Relaxed structures: P6/mmm YCu5(0001) on P-3m1 BaMg2Bi2(0001)

1 cell of YCu5(0001) on 1 of BaMg2Bi2(0001), with [2-1-10] along [11-20]; the film is strained by −2.7% and −2.7% in the plane and +2.2% along its normal. The learned potential PET-MAD placed the film on the substrate, for up to three pairs of terminations. DFT then relaxed up to 6 Å on each side of the interface, with the rest of the substrate held and the rest of the film rigid, and the same atoms of each slab alone.

The interface (3 Ba, 6 Bi, 15 Cu, 6 Mg and 3 Y atoms), relaxed in r2SCAN+rVV10:
33
Lattice="4.8605 0 0 -2.4302 4.2093 0 0 0 48" pbc="T T F"
Mg 2.427 1.406 6.944
Bi -0.001 2.807 7.497
Ba 0.003 0.004 9.797
Bi 2.43 1.403 12
Mg 0 2.806 12.932
Mg 2.43 1.403 14.947
Bi 0 2.806 15.878
Ba 0 0 18.063
Bi 2.43 1.403 20.248
Mg 0 2.806 21.18
Mg 2.43 1.403 23.195
Bi 0 2.806 24.127
Ba 2.429 4.209 26.28
Bi 2.434 1.399 28.405
Mg -0.002 2.805 29.483
Cu 1.214 0.703 30.918
Cu 3.64 0.702 30.909
Cu 2.426 2.803 30.918
Y 0.003 2.802 32.933
Cu 2.428 4.208 32.929
Cu 2.437 1.397 32.993
Cu 1.21 0.695 35.005
Cu 3.651 0.695 35.006
Cu 2.431 2.809 35.005
Cu 2.426 4.209 37.05
Cu 2.425 1.404 37.051
Y -0.002 2.805 37.068
Cu 1.214 0.702 39.095
Cu 3.645 0.703 39.093
Cu 2.428 2.805 39.096
Cu 4.854 0 41.138
Cu 2.425 1.405 41.139
Y -0.006 2.808 41.061

The strained slab of P6/mmm YCu5(0001) alone (15 Cu and 3 Y atoms), relaxed in r2SCAN+rVV10:
18
Lattice="4.8605 0 0 -2.4302 4.2093 0 0 0 24" pbc="T T F"
Cu 1.214 0.699 6.939
Cu 3.644 0.7 6.939
Cu 2.426 2.807 6.941
Y 0.002 2.804 8.832
Cu 0 0.001 8.939
Cu 2.431 1.402 8.937
Cu 1.218 0.696 10.954
Cu 3.648 0.699 10.954
Cu 2.431 2.802 10.953
Cu 2.43 1.402 12.973
Y 0.003 2.803 12.991
Cu -2.428 4.207 12.972
Cu 1.219 0.7 15.018
Cu 3.651 0.701 15.016
Cu 2.434 2.803 15.018
Y -0.001 2.806 16.983
Cu 2.431 1.403 17.061
Cu 2.43 4.208 17.06

The interface (3 Ba, 6 Bi, 15 Cu, 6 Mg and 3 Y atoms), relaxed in r2SCAN+rVV10:
33
Lattice="4.8605 0 0 -2.4302 4.2093 0 0 0 50.4" pbc="T T F"
Mg 2.427 1.406 7.614
Bi -0.001 2.807 8.166
Ba 0.003 0.004 10.467
Bi 2.43 1.403 12.67
Mg 0 2.806 13.601
Mg 2.43 1.403 15.616
Bi 0 2.806 16.548
Ba 0 0 18.733
Bi 2.43 1.403 20.918
Mg 0 2.806 21.85
Mg 2.43 1.403 23.864
Bi 0 2.806 24.796
Ba 4.854 0.001 26.989
Bi 2.421 1.403 29.204
Mg -0.011 2.806 30.143
Y 2.42 1.398 32.402
Cu 2.422 4.203 32.644
Cu -0.01 2.801 32.715
Cu 0.002 1.383 34.685
Cu -1.221 3.499 34.694
Cu 1.223 3.498 34.685
Y 2.435 1.388 36.623
Cu 0.004 2.792 36.723
Cu 2.436 4.194 36.742
Cu 0.001 1.389 38.757
Cu -1.212 3.495 38.757
Cu 1.217 3.495 38.757
Cu 0.002 2.796 40.773
Cu -2.423 4.199 40.775
Y 2.436 1.393 40.884
Cu 0 1.392 42.771
Cu -1.214 3.497 42.774
Cu 1.217 3.495 42.77

The strained slab of P6/mmm YCu5(0001) alone (15 Cu and 3 Y atoms), relaxed in r2SCAN+rVV10:
18
Lattice="4.8605 0 0 -2.4302 4.2093 0 0 0 24" pbc="T T F"
Cu 0.011 2.784 6.938
Cu 2.416 4.201 6.938
Y 2.429 1.388 6.98
Cu -0.002 1.386 8.976
Cu -1.217 3.491 8.966
Cu 1.213 3.491 8.976
Y 2.428 1.387 10.947
Cu -0.005 2.792 11.02
Cu 2.432 4.191 11.02
Cu -0.003 1.385 13.047
Cu -1.216 3.491 13.047
Cu 1.213 3.491 13.047
Cu -0.001 2.792 15.063
Cu 2.434 4.195 15.065
Y 2.432 1.389 15.174
Cu -0.003 1.388 17.062
Cu -1.217 3.493 17.064
Cu 1.214 3.491 17.061
